Relaxed structures: La2ZnIn

Films of La2ZnIn with (110) faces were cut to different thicknesses. Each has the bulk's composition, and bare surfaces. The in-plane lattice was held at the bulk's, and all atoms relaxed.

La2ZnIn (P4/mmm), relaxed in r2SCAN+SOC:
{"group": "P4/mmm", "cell": {"a": 3.838, "c": 7.788}, "sites": [["In", "1d", 0.5, 0.5, 0.5], ["La", "2g", 0, 0, 0.2293], ["Zn", "1c", 0.5, 0.5, 0]]}

The (110) surface of La2ZnIn (P4/mmm), 5.3 Å film, relaxed in r2SCAN:
8
Lattice="7.7935 0 0 0 5.4279 0 0 0 15.658" pbc="T T F"
La 1.798 2.714 6.306
La 5.996 2.714 6.306
Zn 0 0 6.77
In 3.897 0 6.778
Zn 0 2.714 8.888
In 3.897 2.714 8.88
La 1.798 0 9.352
La 5.996 0 9.352

The (110) surface of La2ZnIn (P4/mmm), 5.3 Å film, relaxed in PBEsol:
8
Lattice="7.7094 0 0 0 5.3161 0 0 0 15.658" pbc="T T F"
La 1.785 2.658 6.323
La 5.924 2.658 6.323
Zn 0 0 6.819
In 3.855 0 6.787
Zn 0 2.658 8.839
In 3.855 2.658 8.871
La 1.785 0 9.335
La 5.924 0 9.335

The (110) surface of La2ZnIn (P4/mmm), 5.3 Å film, relaxed in r2SCAN+SOC:
8
Lattice="7.7904 0 0 0 5.4274 0 0 0 15.658" pbc="T T F"
La 1.803 2.714 6.303
La 5.987 2.714 6.303
Zn 0 0 6.774
In 3.895 0 6.771
Zn 0 2.714 8.884
In 3.895 2.714 8.887
La 1.803 0 9.355
La 5.987 0 9.355

The (110) surface of La2ZnIn (P4/mmm), 8.0 Å film, relaxed in r2SCAN:
12
Lattice="7.7935 0 0 0 5.4279 0 0 0 18.3161" pbc="T T F"
In 3.897 0 6.502
La 1.854 2.714 6.525
La 5.939 2.714 6.525
Zn 0 0 6.56
La 1.799 0 9.158
La 5.994 0 9.158
Zn 0 2.714 9.158
In 3.897 2.714 9.158
Zn 0 0 11.756
In 3.897 0 11.814
La 1.854 2.714 11.791
La 5.939 2.714 11.791

The (110) surface of La2ZnIn (P4/mmm), 8.0 Å film, relaxed in PBEsol:
12
Lattice="7.7094 0 0 0 5.3161 0 0 0 18.3161" pbc="T T F"
Zn 0 0 6.593
In 3.855 0 6.569
La 1.826 2.658 6.579
La 5.884 2.658 6.579
La 1.77 0 9.158
La 5.939 0 9.158
Zn 0 2.658 9.158
In 3.855 2.658 9.158
Zn 0 0 11.723
In 3.855 0 11.747
La 1.826 2.658 11.737
La 5.884 2.658 11.737

The (110) surface of La2ZnIn (P4/mmm), 8.0 Å film, relaxed in r2SCAN+SOC:
12
Lattice="7.7904 0 0 0 5.4274 0 0 0 18.3161" pbc="T T F"
In 3.895 0 6.5
La 1.855 2.714 6.521
La 5.936 2.714 6.521
Zn 0 0 6.559
La 1.8 0 9.158
La 5.99 0 9.158
Zn 0 2.714 9.158
In 3.895 2.714 9.158
Zn 0 0 11.757
In 3.895 0 11.817
La 1.855 2.714 11.795
La 5.936 2.714 11.795

The (110) surface of La2ZnIn (P4/mmm), 10.6 Å film, relaxed in r2SCAN:
16
Lattice="7.7935 0 0 0 5.4279 0 0 0 20.9741" pbc="T T F"
La 1.811 2.714 6.32
La 5.983 2.714 6.32
Zn 0 0 6.674
In 3.897 0 6.651
Zn 0 2.714 8.864
In 3.897 2.714 8.882
La 1.807 0 9.374
La 5.987 0 9.374
La 1.807 2.714 11.6
La 5.987 2.714 11.6
Zn 0 0 12.11
In 3.897 0 12.092
Zn 0 2.714 14.301
In 3.897 2.714 14.323
La 1.811 0 14.654
La 5.983 0 14.654

The (110) surface of La2ZnIn (P4/mmm), 10.6 Å film, relaxed in PBEsol:
16
Lattice="7.7094 0 0 0 5.3161 0 0 0 20.9741" pbc="T T F"
La 1.792 2.658 6.383
La 5.918 2.658 6.383
In 3.855 0 6.743
Zn 0 0 6.761
Zn 0 2.658 8.875
In 3.855 2.658 8.905
La 1.781 0 9.404
La 5.928 0 9.404
La 1.781 2.658 11.57
La 5.928 2.658 11.57
Zn 0 0 12.099
In 3.855 0 12.069
Zn 0 2.658 14.213
In 3.855 2.658 14.231
La 1.792 0 14.591
La 5.918 0 14.591

The (110) surface of La2ZnIn (P4/mmm), 10.6 Å film, relaxed in r2SCAN+SOC:
16
Lattice="7.7904 0 0 0 5.4274 0 0 0 20.9741" pbc="T T F"
La 1.814 2.714 6.321
La 5.977 2.714 6.321
In 3.895 0 6.65
Zn 0 0 6.671
Zn 0 2.714 8.866
In 3.895 2.714 8.886
La 1.807 0 9.37
La 5.984 0 9.37
La 1.807 2.714 11.604
La 5.984 2.714 11.604
Zn 0 0 12.108
In 3.895 0 12.088
Zn 0 2.714 14.303
In 3.895 2.714 14.324
La 1.814 0 14.653
La 5.977 0 14.653

The (110) surface of La2ZnIn (P4/mmm), 13.3 Å film, relaxed in r2SCAN:
20
Lattice="7.7935 0 0 0 5.4279 0 0 0 23.6321" pbc="T T F"
La 1.804 2.714 6.366
La 5.99 2.714 6.366
Zn 0 0 6.527
In 3.897 0 6.536
Zn 0 2.714 9.028
In 3.897 2.714 9.036
La 1.781 0 9.198
La 6.013 0 9.198
Zn 0 0 11.816
In 3.897 0 11.816
La 1.812 2.714 11.816
La 5.982 2.714 11.816
La 1.781 0 14.434
La 6.013 0 14.434
Zn 0 2.714 14.604
In 3.897 2.714 14.597
Zn 0 0 17.106
In 3.897 0 17.097
La 1.804 2.714 17.266
La 5.99 2.714 17.266

The (110) surface of La2ZnIn (P4/mmm), 13.3 Å film, relaxed in PBEsol:
20
Lattice="7.7094 0 0 0 5.3161 0 0 0 23.6321" pbc="T T F"
La 1.787 2.658 6.469
La 5.923 2.658 6.469
Zn 0 0 6.627
In 3.855 0 6.663
Zn 0 2.658 9.062
In 3.855 2.658 9.088
La 1.754 0 9.248
La 5.956 0 9.248
Zn 0 0 11.816
In 3.855 0 11.816
La 1.789 2.658 11.816
La 5.92 2.658 11.816
La 1.754 0 14.384
La 5.956 0 14.384
In 3.855 2.658 14.544
Zn 0 2.658 14.57
Zn 0 0 17.005
In 3.855 0 16.97
La 1.787 2.658 17.163
La 5.923 2.658 17.163

The (110) surface of La2ZnIn (P4/mmm), 13.3 Å film, relaxed in r2SCAN+SOC:
20
Lattice="7.7904 0 0 0 5.4274 0 0 0 23.6321" pbc="T T F"
La 1.81 2.714 6.368
La 5.981 2.714 6.368
Zn 0 0 6.527
In 3.895 0 6.53
Zn 0 2.714 9.029
In 3.895 2.714 9.039
La 1.784 0 9.196
La 6.006 0 9.196
Zn 0 0 11.816
In 3.895 0 11.816
La 1.813 2.714 11.816
La 5.977 2.714 11.816
La 1.784 0 14.436
La 6.006 0 14.436
Zn 0 2.714 14.603
In 3.895 2.714 14.593
Zn 0 0 17.105
In 3.895 0 17.102
La 1.81 2.714 17.264
La 5.981 2.714 17.264
